Relaxed structures from a DFT study of these cases:
- (dimethylamino)dimethyl(octyl)silane adsorbed on bare Mo(110)
- the reaction SiMe2(nOct)(NMe2) → C12H28NSi* + H* (by C-H scission; SiMe2(nOct)(NMe2) = (dimethylamino)dimethyl(octyl)silane) on bare Mo(110)
- the reaction SiMe2(nOct)(NMe2) → SiMe2(nOct)* + NMe2* (SiMe2(nOct)(NMe2) = (dimethylamino)dimethyl(octyl)silane) on bare Mo(110)

They can include metastable forms and reference structures, such as a clean host or a free molecule. Learned potentials proposed many of the starting structures, and made any amorphous part.

A slab (C12H29Mo88NSi), relaxed in r2SCAN+rVV10 with the first 44 atoms held:
131
Lattice="12.9631 0 0 -6.1003 11.8623 0 0 0 30" pbc="T T F"
Mo 6.482 0 6
Mo 9.15 0.539 6
Mo 11.819 1.078 6
Mo 1.525 1.618 6
Mo 4.194 2.157 6
Mo 6.863 2.696 6
Mo 9.532 3.235 6
Mo -0.762 3.774 6
Mo 1.906 4.314 6
Mo 4.575 4.853 6
Mo 7.244 5.392 6
Mo -3.05 5.931 6
Mo -0.381 6.47 6
Mo 2.288 7.01 6
Mo 4.956 7.549 6
Mo 7.625 8.088 6
Mo -2.669 8.627 6
Mo 0 9.166 6
Mo 2.669 9.706 6
Mo 5.338 10.245 6
Mo -4.956 10.784 6
Mo -2.288 11.323 6
Mo 0 0 8.223
Mo 2.669 0.539 8.223
Mo 5.338 1.078 8.223
Mo 8.007 1.618 8.223
Mo 10.676 2.157 8.223
Mo 0.381 2.696 8.223
Mo 3.05 3.235 8.223
Mo 5.719 3.774 8.223
Mo 8.388 4.314 8.223
Mo -1.906 4.853 8.223
Mo 0.763 5.392 8.223
Mo 3.431 5.931 8.223
Mo 6.1 6.47 8.223
Mo 8.769 7.01 8.223
Mo -1.525 7.549 8.223
Mo 1.144 8.088 8.223
Mo 3.813 8.627 8.223
Mo 6.482 9.166 8.223
Mo -3.813 9.706 8.223
Mo -1.144 10.245 8.223
Mo 1.525 10.784 8.223
Mo 4.194 11.323 8.223
Mo 6.864 2.694 10.45
Mo 2.287 7.014 10.449
Mo -0.001 9.166 10.45
Mo 6.484 0.001 10.453
Mo 9.166 0.555 10.468
Mo 11.82 1.079 10.458
Mo 1.521 1.621 10.451
Mo 4.197 2.157 10.454
Mo 9.536 3.236 10.457
Mo -0.777 3.759 10.472
Mo 1.907 4.314 10.452
Mo 4.576 4.853 10.454
Mo 7.247 5.392 10.455
Mo -3.044 5.927 10.454
Mo -0.379 6.468 10.451
Mo 4.953 7.549 10.456
Mo 7.626 8.086 10.457
Mo -2.67 8.625 10.453
Mo 2.665 9.709 10.453
Mo 5.333 10.242 10.452
Mo -4.96 10.783 10.453
Mo -2.289 11.325 10.454
Mo 2.677 0.539 12.573
Mo 5.329 1.081 12.586
Mo 7.985 1.625 12.571
Mo 0.38 2.685 12.593
Mo 3.062 3.241 12.577
Mo 5.709 3.785 12.585
Mo 8.368 4.342 12.556
Mo -1.916 4.852 12.609
Mo 0.778 5.404 12.563
Mo 3.434 5.935 12.595
Mo 6.094 6.474 12.594
Mo 8.767 7.022 12.592
Mo -1.526 7.559 12.574
Mo 1.146 8.087 12.593
Mo 3.811 8.612 12.586
Mo 6.49 9.153 12.589
Mo -3.815 9.692 12.588
Mo -1.149 10.241 12.584
Mo 1.507 10.774 12.581
Mo 4.195 11.299 12.578
Mo -6.071 11.84 12.556
Mo 10.685 2.156 12.721
H 3.841 11.614 14.842
H 8.317 1.419 14.874
H 0.707 2.93 14.883
H -1.284 5.065 14.932
N 10.393 1.814 15.102
H 11.662 0.105 15.229
H 2.879 1.824 15.318
H 8.715 3.122 15.264
H 1.115 11.078 15.27
C 10.633 0.392 15.432
H 0.751 0.508 15.434
H 5.036 0.613 15.392
C 8.982 2.085 15.46
H -1.065 9.979 15.496
H 10.051 4.898 15.64
H 1.08 8.571 15.608
H -3.216 11.202 15.573
C -1.856 4.669 15.792
C 0.357 2.585 15.879
Si -1.478 2.873 16.111
C 1.016 1.245 16.206
H 2.563 9.288 16.23
C 0.841 10.626 16.242
C 4.751 0.085 16.319
C 2.537 1.345 16.251
C -0.678 10.582 16.336
C 1.48 9.253 16.368
C -2.869 11.859 16.385
H 10.392 0.171 16.48
H 8.777 1.842 16.511
H 0.782 3.359 16.54
H -1.514 5.263 16.646
H 1.24 11.302 17.009
H 5.13 0.701 17.144
H 2.843 2.018 17.061
H 0.638 0.848 17.157
H -0.971 10.039 17.244
H 1.273 8.812 17.347
H -3.171 11.37 17.321
C 11.1 2.513 17.912
H 11.235 1.466 18.19
H 10.089 2.811 18.196
H -1.172 3.098 18.525

A slab (C12H29Mo88NSi), relaxed in r2SCAN+rVV10 with the first 44 atoms held:
131
Lattice="12.9631 0 0 -6.1003 11.8623 0 0 0 30" pbc="T T F"
Mo 6.482 0 6
Mo 9.15 0.539 6
Mo 11.819 1.078 6
Mo 1.525 1.618 6
Mo 4.194 2.157 6
Mo 6.863 2.696 6
Mo 9.532 3.235 6
Mo -0.762 3.774 6
Mo 1.906 4.314 6
Mo 4.575 4.853 6
Mo 7.244 5.392 6
Mo -3.05 5.931 6
Mo -0.381 6.47 6
Mo 2.288 7.01 6
Mo 4.956 7.549 6
Mo 7.625 8.088 6
Mo -2.669 8.627 6
Mo 0 9.166 6
Mo 2.669 9.706 6
Mo 5.338 10.245 6
Mo -4.956 10.784 6
Mo -2.288 11.323 6
Mo 0 0 8.223
Mo 2.669 0.539 8.223
Mo 5.338 1.078 8.223
Mo 8.007 1.618 8.223
Mo 10.676 2.157 8.223
Mo 0.381 2.696 8.223
Mo 3.05 3.235 8.223
Mo 5.719 3.774 8.223
Mo 8.388 4.314 8.223
Mo -1.906 4.853 8.223
Mo 0.763 5.392 8.223
Mo 3.431 5.931 8.223
Mo 6.1 6.47 8.223
Mo 8.769 7.01 8.223
Mo -1.525 7.549 8.223
Mo 1.144 8.088 8.223
Mo 3.813 8.627 8.223
Mo 6.482 9.166 8.223
Mo -3.813 9.706 8.223
Mo -1.144 10.245 8.223
Mo 1.525 10.784 8.223
Mo 4.194 11.323 8.223
Mo 6.482 0.004 10.449
Mo 4.195 2.166 10.444
Mo 4.574 4.857 10.449
Mo 4.958 7.549 10.443
Mo 9.152 0.534 10.452
Mo 11.823 1.075 10.455
Mo 1.523 1.615 10.455
Mo 6.863 2.697 10.452
Mo 9.534 3.225 10.453
Mo -0.762 3.775 10.456
Mo 1.905 4.318 10.452
Mo 7.242 5.389 10.451
Mo 9.909 5.923 10.456
Mo -0.383 6.476 10.456
Mo 2.288 7.012 10.452
Mo 7.638 8.1 10.469
Mo -2.67 8.627 10.459
Mo 0.001 9.174 10.456
Mo 2.67 9.703 10.453
Mo 5.344 10.247 10.458
Mo -4.962 10.777 10.46
Mo -2.303 11.311 10.467
Mo 2.697 0.546 12.538
Mo 5.35 1.091 12.586
Mo 8.005 1.615 12.594
Mo 10.655 2.159 12.58
Mo 0.385 2.701 12.581
Mo 3.077 3.243 12.572
Mo 5.723 3.773 12.598
Mo 8.381 4.303 12.595
Mo -1.923 4.847 12.569
Mo 0.771 5.4 12.594
Mo 3.444 5.931 12.582
Mo 6.094 6.455 12.577
Mo 8.764 6.987 12.577
Mo -1.518 7.54 12.552
Mo 1.151 8.101 12.603
Mo 3.802 8.624 12.576
Mo 6.473 9.157 12.586
Mo -1.138 10.249 12.578
Mo 1.529 10.794 12.59
Mo 4.18 11.326 12.582
Mo 6.853 11.848 12.628
Mo -3.819 9.703 12.733
H 1.047 0.246 14.511
H 0.946 2.717 14.761
H 1.002 5.193 14.905
H 6.276 8.542 14.944
H 1.094 7.69 14.972
H -2.637 7.769 15.148
H -1.637 9.918 15.083
H 8.562 7.56 15.195
N -3.729 9.582 15.194
H 12.393 0.162 15.301
C 0.512 0.114 15.497
H -2.593 11.366 15.45
C -3.566 8.159 15.576
C -2.509 10.295 15.641
H -0.57 2.703 15.701
C 0.52 2.649 15.792
H -0.438 5.268 15.926
C 6.374 9.045 15.92
C 0.654 5.184 15.962
C 0.823 7.715 16.048
H -0.271 7.789 16.07
H 5.428 9.563 16.099
Si -5.173 10.243 16.084
H 1.133 9.855 16.189
C 0.945 1.303 16.363
H 2.036 1.298 16.474
C 1.065 3.846 16.559
H 2.161 3.785 16.581
H 2.359 6.321 16.604
H 2.547 8.891 16.603
C 1.265 6.392 16.655
H -3.515 8.032 16.668
H 6.465 8.239 16.655
C 1.458 8.937 16.684
H -2.312 10.123 16.708
H 0.532 1.197 17.373
H 0.729 3.795 17.602
H 1.002 6.374 17.721
H 1.2 9.008 17.745
C -4.75 10.341 17.909
H -3.998 11.097 18.139
H -4.41 9.386 18.314
H 7.304 10.612 18.453

A slab (C12H29Mo88NSi), relaxed in r2SCAN+rVV10 with the first 44 atoms held:
131
Lattice="12.9631 0 0 -6.1003 11.8623 0 0 0 30" pbc="T T F"
Mo 6.482 0 6
Mo 9.15 0.539 6
Mo 11.819 1.078 6
Mo 1.525 1.618 6
Mo 4.194 2.157 6
Mo 6.863 2.696 6
Mo 9.532 3.235 6
Mo -0.762 3.774 6
Mo 1.906 4.314 6
Mo 4.575 4.853 6
Mo 7.244 5.392 6
Mo -3.05 5.931 6
Mo -0.381 6.47 6
Mo 2.288 7.01 6
Mo 4.956 7.549 6
Mo 7.625 8.088 6
Mo -2.669 8.627 6
Mo 0 9.166 6
Mo 2.669 9.706 6
Mo 5.338 10.245 6
Mo -4.956 10.784 6
Mo -2.288 11.323 6
Mo 0 0 8.223
Mo 2.669 0.539 8.223
Mo 5.338 1.078 8.223
Mo 8.007 1.618 8.223
Mo 10.676 2.157 8.223
Mo 0.381 2.696 8.223
Mo 3.05 3.235 8.223
Mo 5.719 3.774 8.223
Mo 8.388 4.314 8.223
Mo -1.906 4.853 8.223
Mo 0.763 5.392 8.223
Mo 3.431 5.931 8.223
Mo 6.1 6.47 8.223
Mo 8.769 7.01 8.223
Mo -1.525 7.549 8.223
Mo 1.144 8.088 8.223
Mo 3.813 8.627 8.223
Mo 6.482 9.166 8.223
Mo -3.813 9.706 8.223
Mo -1.144 10.245 8.223
Mo 1.525 10.784 8.223
Mo 4.194 11.323 8.223
Mo 11.818 1.08 10.449
Mo 6.867 2.697 10.447
Mo 9.529 3.232 10.45
Mo -0.762 3.774 10.447
Mo -3.049 5.929 10.442
Mo -0.381 6.466 10.45
Mo -2.292 11.319 10.448
Mo 6.483 0.002 10.473
Mo 9.134 0.524 10.464
Mo 1.526 1.612 10.456
Mo 4.193 2.157 10.456
Mo 1.906 4.311 10.461
Mo 4.58 4.854 10.456
Mo 7.248 5.396 10.45
Mo 2.285 7.012 10.453
Mo 4.956 7.554 10.457
Mo 7.627 8.088 10.451
Mo -2.661 8.626 10.453
Mo 0.013 9.184 10.467
Mo 2.671 9.71 10.45
Mo 5.332 10.25 10.454
Mo -4.959 10.779 10.454
Mo 5.303 1.119 12.549
Mo 1.166 8.059 12.548
Mo 2.651 0.538 12.579
Mo 7.999 1.622 12.629
Mo 10.703 2.16 12.56
Mo 0.383 2.691 12.588
Mo 3.042 3.241 12.601
Mo 5.715 3.8 12.571
Mo 8.392 4.343 12.564
Mo -1.902 4.847 12.587
Mo 0.765 5.374 12.597
Mo 3.445 5.928 12.584
Mo 6.099 6.472 12.597
Mo 8.767 7.013 12.59
Mo -1.534 7.513 12.569
Mo 3.836 8.621 12.581
Mo 6.489 9.169 12.596
Mo -3.829 9.701 12.584
Mo -1.155 10.229 12.604
Mo 4.2 11.301 12.574
Mo 6.862 11.857 12.591
Mo 1.537 10.79 12.723
H -0.668 9.381 14.633
H 9.048 1.303 14.685
H 7.36 2.046 14.736
H -0.976 11.169 14.823
H 1.322 8.43 15.026
C -0.422 10.302 15.213
N 1.035 10.529 15.154
C 8.176 1.566 15.319
H 3.362 3.263 15.385
H 1.396 5.009 15.4
H 5.245 1.591 15.456
H -0.504 6.751 15.498
C 1.665 9.278 15.64
H 2.749 9.333 15.564
H 8.526 2.345 16.003
H -0.792 10.104 16.226
Si 7.585 0.071 16.251
H 4.151 0.535 16.314
H 2.325 2.257 16.384
C 3.095 3.037 16.433
C 4.935 1.282 16.47
H 0.478 3.972 16.476
C 1.224 4.777 16.465
H -1.414 5.742 16.612
C -0.636 6.507 16.56
H 1.371 9.056 16.674
H 3.77 11.13 16.795
H 3.272 5.092 17.032
C 2.526 4.289 17.084
H 1.426 6.799 17.133
H -1.011 7.399 17.068
C 6.109 0.656 17.25
C 4.324 2.499 17.154
H 5.082 3.29 17.226
C 0.667 6.008 17.166
C 2.88 11.404 17.369
H 6.561 1.432 17.885
H 9.252 0.396 17.995
H 2.632 10.572 18.03
H -0.354 11.759 17.95
H 4.056 2.237 18.185
H 2.361 4.093 18.152
H 0.518 5.78 18.228

A slab (C12H29Mo88NSi), relaxed in r2SCAN+rVV10 with the first 44 atoms held:
131
Lattice="12.9631 0 0 -6.1003 11.8623 0 0 0 30" pbc="T T F"
Mo 6.482 0 6
Mo 9.15 0.539 6
Mo 11.819 1.078 6
Mo 1.525 1.618 6
Mo 4.194 2.157 6
Mo 6.863 2.696 6
Mo 9.532 3.235 6
Mo -0.762 3.774 6
Mo 1.906 4.314 6
Mo 4.575 4.853 6
Mo 7.244 5.392 6
Mo -3.05 5.931 6
Mo -0.381 6.47 6
Mo 2.288 7.01 6
Mo 4.956 7.549 6
Mo 7.625 8.088 6
Mo -2.669 8.627 6
Mo 0 9.166 6
Mo 2.669 9.706 6
Mo 5.338 10.245 6
Mo -4.956 10.784 6
Mo -2.288 11.323 6
Mo 0 0 8.223
Mo 2.669 0.539 8.223
Mo 5.338 1.078 8.223
Mo 8.007 1.618 8.223
Mo 10.676 2.157 8.223
Mo 0.381 2.696 8.223
Mo 3.05 3.235 8.223
Mo 5.719 3.774 8.223
Mo 8.388 4.314 8.223
Mo -1.906 4.853 8.223
Mo 0.763 5.392 8.223
Mo 3.431 5.931 8.223
Mo 6.1 6.47 8.223
Mo 8.769 7.01 8.223
Mo -1.525 7.549 8.223
Mo 1.144 8.088 8.223
Mo 3.813 8.627 8.223
Mo 6.482 9.166 8.223
Mo -3.813 9.706 8.223
Mo -1.144 10.245 8.223
Mo 1.525 10.784 8.223
Mo 4.194 11.323 8.223
Mo -3.052 5.936 10.445
Mo -0.383 6.466 10.446
Mo -2.673 8.627 10.445
Mo -4.954 10.783 10.449
Mo 9.15 0.547 10.457
Mo 11.82 1.084 10.454
Mo 1.528 1.611 10.451
Mo 4.201 2.156 10.46
Mo 6.858 2.702 10.454
Mo 9.532 3.241 10.45
Mo -0.762 3.773 10.451
Mo 1.913 4.307 10.455
Mo 4.587 4.871 10.48
Mo 7.241 5.391 10.456
Mo 2.285 7.002 10.457
Mo 4.958 7.549 10.46
Mo 7.612 8.074 10.464
Mo -0.001 9.158 10.452
Mo 2.668 9.707 10.461
Mo 5.343 10.252 10.452
Mo -2.285 11.319 10.453
Mo 0.38 11.859 10.451
Mo 3.803 8.658 12.542
Mo 0.001 0.01 12.591
Mo 2.66 0.537 12.594
Mo 5.324 1.053 12.577
Mo 8.031 1.613 12.565
Mo 10.684 2.156 12.597
Mo 0.381 2.691 12.597
Mo 3.031 3.227 12.578
Mo 5.735 3.764 12.617
Mo 8.422 4.315 12.561
Mo -1.891 4.854 12.59
Mo 0.755 5.375 12.581
Mo 3.408 5.921 12.589
Mo 8.775 7.006 12.573
Mo -1.536 7.538 12.575
Mo 1.131 8.077 12.592
Mo 6.484 9.19 12.586
Mo -3.81 9.709 12.583
Mo -1.158 10.23 12.578
Mo 1.53 10.787 12.577
Mo 4.204 11.338 12.593
Mo 6.104 6.495 12.721
H 6.748 3.546 14.641
H 3.888 7.544 14.907
H 7.067 1.195 15.033
H 5.854 8.808 15.027
H 5.028 3.745 15.13
H 3.887 5.773 15.135
H 1.361 8.121 15.095
H 1.19 10.628 15.148
H 5.307 1.093 15.198
N 5.812 6.694 15.182
H 8.854 5.711 15.253
H -0.382 7.988 15.332
H -0.557 10.446 15.319
H 7.427 8.059 15.407
C 6.063 3.729 15.511
C 4.359 6.716 15.454
C 6.356 8.008 15.599
C 6.247 1.202 15.773
C 0.573 8.033 15.873
C 0.377 10.555 15.895
H 0.795 5.88 15.972
Si 6.561 5.391 16.198
C 8.407 5.595 16.248
C 6.247 2.55 16.478
H 4.14 6.863 16.519
C 0.78 6.742 16.645
H 8.859 4.703 16.695
H 6.16 8.21 16.662
C 0.601 9.298 16.722
C 0.322 11.856 16.682
H 8.706 6.453 16.855
H 7.197 2.653 17.018
H 5.457 2.574 17.237
H 1.722 6.757 17.201
H 1.562 9.37 17.248
H 7.347 0.111 17.261
H -0.029 6.586 17.364
H -0.5 11.814 17.407
H -0.172 9.227 17.498
H 4.856 5.239 18.037
C 5.906 5.526 17.95
H 6.021 6.527 18.371
H 6.481 4.846 18.584

A slab (C12H29Mo88NSi), relaxed in r2SCAN+rVV10 with the first 44 atoms held:
131
Lattice="12.9631 0 0 -6.1003 11.8623 0 0 0 30" pbc="T T F"
Mo 6.482 0 6
Mo 9.15 0.539 6
Mo 11.819 1.078 6
Mo 1.525 1.618 6
Mo 4.194 2.157 6
Mo 6.863 2.696 6
Mo 9.532 3.235 6
Mo -0.762 3.774 6
Mo 1.906 4.314 6
Mo 4.575 4.853 6
Mo 7.244 5.392 6
Mo -3.05 5.931 6
Mo -0.381 6.47 6
Mo 2.288 7.01 6
Mo 4.956 7.549 6
Mo 7.625 8.088 6
Mo -2.669 8.627 6
Mo 0 9.166 6
Mo 2.669 9.706 6
Mo 5.338 10.245 6
Mo -4.956 10.784 6
Mo -2.288 11.323 6
Mo 0 0 8.223
Mo 2.669 0.539 8.223
Mo 5.338 1.078 8.223
Mo 8.007 1.618 8.223
Mo 10.676 2.157 8.223
Mo 0.381 2.696 8.223
Mo 3.05 3.235 8.223
Mo 5.719 3.774 8.223
Mo 8.388 4.314 8.223
Mo -1.906 4.853 8.223
Mo 0.763 5.392 8.223
Mo 3.431 5.931 8.223
Mo 6.1 6.47 8.223
Mo 8.769 7.01 8.223
Mo -1.525 7.549 8.223
Mo 1.144 8.088 8.223
Mo 3.813 8.627 8.223
Mo 6.482 9.166 8.223
Mo -3.813 9.706 8.223
Mo -1.144 10.245 8.223
Mo 1.525 10.784 8.223
Mo 4.194 11.323 8.223
Mo 6.481 -0.001 10.45
Mo 9.151 0.539 10.454
Mo 11.824 1.074 10.458
Mo 1.527 1.626 10.453
Mo 4.197 2.159 10.451
Mo 6.865 2.692 10.455
Mo 9.534 3.234 10.455
Mo -0.763 3.777 10.455
Mo 1.905 4.321 10.453
Mo 4.577 4.851 10.455
Mo 7.245 5.386 10.453
Mo -3.051 5.933 10.459
Mo -0.387 6.475 10.457
Mo 2.287 7.011 10.451
Mo 4.955 7.546 10.452
Mo 7.628 8.09 10.462
Mo -2.668 8.627 10.456
Mo -0.002 9.165 10.452
Mo 2.668 9.706 10.451
Mo 5.335 10.241 10.455
Mo -4.957 10.787 10.456
Mo -2.29 11.32 10.455
Mo 0.004 0.009 12.565
Mo 2.674 0.562 12.572
Mo 5.333 1.081 12.59
Mo 7.995 1.616 12.579
Mo 10.676 2.157 12.591
Mo 0.396 2.7 12.577
Mo 3.054 3.242 12.593
Mo 5.717 3.773 12.593
Mo 8.374 4.313 12.581
Mo -1.901 4.856 12.594
Mo 0.773 5.394 12.584
Mo 3.434 5.929 12.591
Mo 6.099 6.467 12.593
Mo 8.757 7.001 12.574
Mo -1.522 7.556 12.6
Mo 1.149 8.086 12.58
Mo 3.812 8.615 12.583
Mo 6.469 9.156 12.577
Mo -3.825 9.719 12.63
Mo -1.139 10.252 12.575
Mo 1.519 10.781 12.58
Mo 4.192 11.313 12.595
H -4.331 9.62 14.705
H 10.745 2.088 14.927
H 4.279 11.426 14.944
H -1.892 4.677 14.953
H -1.677 7.39 15.15
H -3.217 10.848 15.45
H 8.538 1.122 15.586
H 8.919 3.659 15.633
H -0.916 10.216 15.594
H 2.041 10.463 15.644
C -4.069 10.202 15.658
H -4.959 10.824 15.819
H 9.308 6.191 15.879
C 10.394 2.135 15.983
C -2.175 4.649 16.029
H 3.378 9.376 16.02
C 3.917 11.482 15.994
C 9.421 0.996 16.232
C -1.762 7.168 16.232
H 7.598 7.936 16.208
C 9.812 3.509 16.259
C 2.943 10.35 16.257
C -2.729 6.003 16.438
H -0.747 6.88 16.541
H 11.31 1.987 16.57
H -1.23 4.456 16.551
H 4.826 11.357 16.594
N -3.833 9.308 16.736
C -1.013 10.092 16.679
C 7.948 8.53 17.067
Si -2.227 8.753 17.132
H -0.022 9.822 17.052
H -1.279 11.062 17.107
H 9.052 1.057 17.264
H 9.463 3.543 17.299
H 2.633 10.343 17.306
H 7.126 9.193 17.364
H -3.021 5.937 17.494
H 8.151 7.848 17.892
C -2.179 8.417 18.971
H -2.9 7.661 19.288
H -1.188 8.06 19.261
H -2.386 9.329 19.534

A slab (C12H29Mo88NSi), relaxed in r2SCAN+rVV10 with the first 44 atoms held:
131
Lattice="12.9631 0 0 -6.1003 11.8623 0 0 0 30" pbc="T T F"
Mo 6.482 0 6
Mo 9.15 0.539 6
Mo 11.819 1.078 6
Mo 1.525 1.618 6
Mo 4.194 2.157 6
Mo 6.863 2.696 6
Mo 9.532 3.235 6
Mo -0.762 3.774 6
Mo 1.906 4.314 6
Mo 4.575 4.853 6
Mo 7.244 5.392 6
Mo -3.05 5.931 6
Mo -0.381 6.47 6
Mo 2.288 7.01 6
Mo 4.956 7.549 6
Mo 7.625 8.088 6
Mo -2.669 8.627 6
Mo 0 9.166 6
Mo 2.669 9.706 6
Mo 5.338 10.245 6
Mo -4.956 10.784 6
Mo -2.288 11.323 6
Mo 0 0 8.223
Mo 2.669 0.539 8.223
Mo 5.338 1.078 8.223
Mo 8.007 1.618 8.223
Mo 10.676 2.157 8.223
Mo 0.381 2.696 8.223
Mo 3.05 3.235 8.223
Mo 5.719 3.774 8.223
Mo 8.388 4.314 8.223
Mo -1.906 4.853 8.223
Mo 0.763 5.392 8.223
Mo 3.431 5.931 8.223
Mo 6.1 6.47 8.223
Mo 8.769 7.01 8.223
Mo -1.525 7.549 8.223
Mo 1.144 8.088 8.223
Mo 3.813 8.627 8.223
Mo 6.482 9.166 8.223
Mo -3.813 9.706 8.223
Mo -1.144 10.245 8.223
Mo 1.525 10.784 8.223
Mo 4.194 11.323 8.223
Mo 1.904 4.315 10.446
Mo 2.671 9.705 10.449
Mo 0.381 11.859 10.449
Mo 9.143 0.542 10.451
Mo 11.811 1.081 10.454
Mo 1.521 1.616 10.453
Mo 4.194 2.158 10.452
Mo 6.866 2.703 10.46
Mo 9.545 3.252 10.472
Mo -0.765 3.774 10.452
Mo 4.573 4.851 10.453
Mo 7.246 5.388 10.45
Mo 9.91 5.925 10.459
Mo -0.398 6.457 10.466
Mo 2.29 7.007 10.452
Mo 4.963 7.547 10.454
Mo 7.631 8.089 10.452
Mo -2.663 8.631 10.45
Mo 0.004 9.164 10.453
Mo 5.338 10.247 10.453
Mo -4.957 10.785 10.458
Mo -2.285 11.322 10.454
Mo 8.744 7.044 12.545
Mo 2.673 0.535 12.594
Mo 5.335 1.07 12.592
Mo 7.997 1.593 12.561
Mo 10.692 2.143 12.59
Mo 0.402 2.669 12.556
Mo 3.052 3.225 12.579
Mo 5.691 3.769 12.59
Mo 8.392 4.329 12.631
Mo 0.785 5.386 12.566
Mo 3.433 5.936 12.575
Mo 6.088 6.489 12.571
Mo -1.521 7.567 12.583
Mo 1.162 8.099 12.582
Mo 3.813 8.631 12.59
Mo 6.48 9.183 12.594
Mo -3.819 9.721 12.591
Mo -1.14 10.257 12.588
Mo 1.524 10.778 12.595
Mo 4.193 11.311 12.579
Mo 6.863 11.848 12.595
Mo -1.897 4.843 12.71
H 8.257 3.541 14.644
H -1.167 7.147 14.885
H 11.169 1.968 15.012
H 5.688 4.055 15.001
H 8.366 5.323 14.968
H 0.451 5.412 14.962
N -1.644 5.09 15.118
H -0.023 3.717 15.272
H -2.884 6.819 15.286
C 8.43 4.323 15.435
C -0.255 4.756 15.503
H 3.215 4.952 15.506
C -1.855 6.51 15.476
H 1.907 7.242 15.454
H 6.038 5.685 15.578
H 4.345 7.126 15.839
H 3.167 9.381 15.796
C 5.943 4.642 15.908
C 10.711 2.266 15.97
H 9.855 1.605 16.13
Si 10.169 4.044 16.065
C 7.287 4.171 16.446
C 2.325 7.493 16.441
H 1.517 9.514 16.394
C 3.524 5.242 16.524
H -1.605 6.703 16.528
H -0.075 4.945 16.571
C 3.651 6.761 16.608
C 2.47 9.003 16.552
H 11.458 2.038 16.735
H 7.209 3.124 16.763
C 4.799 4.49 16.904
H 4.58 3.424 17.022
H 2.714 4.918 17.189
H 1.607 7.126 17.186
H 7.515 4.752 17.346
H 2.855 9.291 17.534
H 4.093 7.033 17.576
C 10.249 4.574 17.86
H 5.136 4.848 17.886
H 9.818 5.561 18.039
H -1.693 4.573 18.249
H 9.68 3.857 18.459

A slab (C12H29Mo88NSi), relaxed in r2SCAN+rVV10 with the first 44 atoms held:
131
Lattice="12.9631 0 0 -6.1003 11.8623 0 0 0 30" pbc="T T F"
Mo 6.482 0 6
Mo 9.15 0.539 6
Mo 11.819 1.078 6
Mo 1.525 1.618 6
Mo 4.194 2.157 6
Mo 6.863 2.696 6
Mo 9.532 3.235 6
Mo -0.762 3.774 6
Mo 1.906 4.314 6
Mo 4.575 4.853 6
Mo 7.244 5.392 6
Mo -3.05 5.931 6
Mo -0.381 6.47 6
Mo 2.288 7.01 6
Mo 4.956 7.549 6
Mo 7.625 8.088 6
Mo -2.669 8.627 6
Mo 0 9.166 6
Mo 2.669 9.706 6
Mo 5.338 10.245 6
Mo -4.956 10.784 6
Mo -2.288 11.323 6
Mo 0 0 8.223
Mo 2.669 0.539 8.223
Mo 5.338 1.078 8.223
Mo 8.007 1.618 8.223
Mo 10.676 2.157 8.223
Mo 0.381 2.696 8.223
Mo 3.05 3.235 8.223
Mo 5.719 3.774 8.223
Mo 8.388 4.314 8.223
Mo -1.906 4.853 8.223
Mo 0.763 5.392 8.223
Mo 3.431 5.931 8.223
Mo 6.1 6.47 8.223
Mo 8.769 7.01 8.223
Mo -1.525 7.549 8.223
Mo 1.144 8.088 8.223
Mo 3.813 8.627 8.223
Mo 6.482 9.166 8.223
Mo -3.813 9.706 8.223
Mo -1.144 10.245 8.223
Mo 1.525 10.784 8.223
Mo 4.194 11.323 8.223
Mo 6.482 0.003 10.444
Mo 11.822 1.076 10.443
Mo 6.862 2.697 10.448
Mo 1.912 4.315 10.448
Mo 7.242 5.389 10.449
Mo -2.666 8.638 10.447
Mo 0 9.17 10.444
Mo 2.666 9.705 10.443
Mo 9.165 0.555 10.459
Mo 1.527 1.62 10.459
Mo 4.191 2.157 10.457
Mo 9.538 3.238 10.459
Mo -0.764 3.754 10.453
Mo 4.576 4.849 10.453
Mo -3.047 5.925 10.463
Mo -0.381 6.462 10.453
Mo 2.291 7.012 10.454
Mo 4.96 7.545 10.457
Mo 7.635 8.09 10.461
Mo 5.34 10.241 10.456
Mo -4.958 10.787 10.46
Mo -2.286 11.326 10.455
Mo 2.663 0.544 12.591
Mo 5.328 1.093 12.58
Mo 7.999 1.606 12.586
Mo 0.357 2.696 12.568
Mo 3.038 3.254 12.581
Mo 5.703 3.79 12.588
Mo 8.35 4.31 12.583
Mo -1.97 4.857 12.649
Mo 0.769 5.412 12.594
Mo 3.427 5.936 12.598
Mo 6.08 6.473 12.582
Mo 8.78 7.039 12.587
Mo -1.482 7.604 12.586
Mo 1.183 8.113 12.585
Mo 3.819 8.63 12.597
Mo 6.487 9.164 12.59
Mo -3.795 9.701 12.593
Mo -1.137 10.244 12.599
Mo 1.538 10.77 12.565
Mo 4.206 11.296 12.558
Mo -6.095 11.852 12.58
Mo 10.677 2.162 12.721
H -0.832 6.046 13.649
C 9.605 4.954 14.482
H 8.554 4.562 14.651
H 8.159 2.39 14.905
H 9.551 5.967 14.922
H 8.734 0.688 14.968
N 10.275 2.136 15.079
H 5.616 1.105 15.155
H -0.053 3.568 15.182
H -0.952 10.457 15.298
H 10.977 0.171 15.42
C 8.89 1.702 15.363
H 3.309 0.382 15.502
H 12.213 1.421 15.587
Si 10.528 3.844 15.682
H -0.392 5.185 15.686
H 0.708 10.866 15.744
C 11.169 1.185 15.786
H 1.493 2.164 15.791
H 3.805 2.856 15.807
C -0.601 4.14 15.944
C -0.338 10.997 16.034
C 5.354 0.595 16.104
C 3.868 0.776 16.367
H 8.678 1.678 16.439
C 3.454 2.215 16.629
H 1.922 4.515 16.697
C 1.945 2.357 16.774
H 5.936 1.115 16.876
H 10.984 1.204 16.868
H -0.49 10.499 16.996
H 3.571 0.152 17.219
C 1.495 3.711 17.31
C -0.03 3.847 17.338
H 8.601 3.958 17.28
H 1.57 1.571 17.442
C 9.69 3.996 17.356
H 3.952 2.578 17.537
H -0.452 2.926 17.757
H 9.951 4.97 17.78
H -0.325 4.651 18.019
H 10.013 3.239 18.074
H 1.897 3.839 18.32
